Relaxed crystal structures

YCBr (C2/m), relaxed in r2SCAN:
{"group": "C2/m", "cell": {"a": 6.997, "b": 3.792, "c": 10.243, "beta": 99.41}, "sites": [["Y", "4i", 0.4073, 0, 0.1439], ["C", "4i", 0.087, 0, 0.0373], ["Br", "4i", 0.7948, 0, 0.3293]]}

TiW2C3 (R3m), relaxed in r2SCAN:
{"group": "R3m", "cell": {"a": 2.971, "c": 24.311}, "sites": [["C", "3a", 0, 0, 0], ["C", "3a", 0, 0, 0.1133], ["C", "3a", 0, 0, 0.2248], ["W", "3a", 0, 0, 0.7223], ["W", "3a", 0, 0, 0.8384], ["Ti", "3a", 0, 0, 0.6084]]}

TiWMoC3 (R3m), relaxed in r2SCAN:
{"group": "R3m", "cell": {"a": 2.972, "c": 24.259}, "sites": [["C", "3a", 0, 0, 0], ["C", "3a", 0, 0, 0.1131], ["C", "3a", 0, 0, 0.2247], ["Mo", "3a", 0, 0, 0.7221], ["W", "3a", 0, 0, 0.8381], ["Ti", "3a", 0, 0, 0.6085]]}

Ta2C (Pnnm), relaxed in PBE:
{"group": "Pnnm", "cell": {"a": 4.926, "b": 5.52, "c": 3.072}, "sites": [["Ta", "4g", 0.2423, 0.3439, 0], ["C", "2a", 0, 0, 0]]}
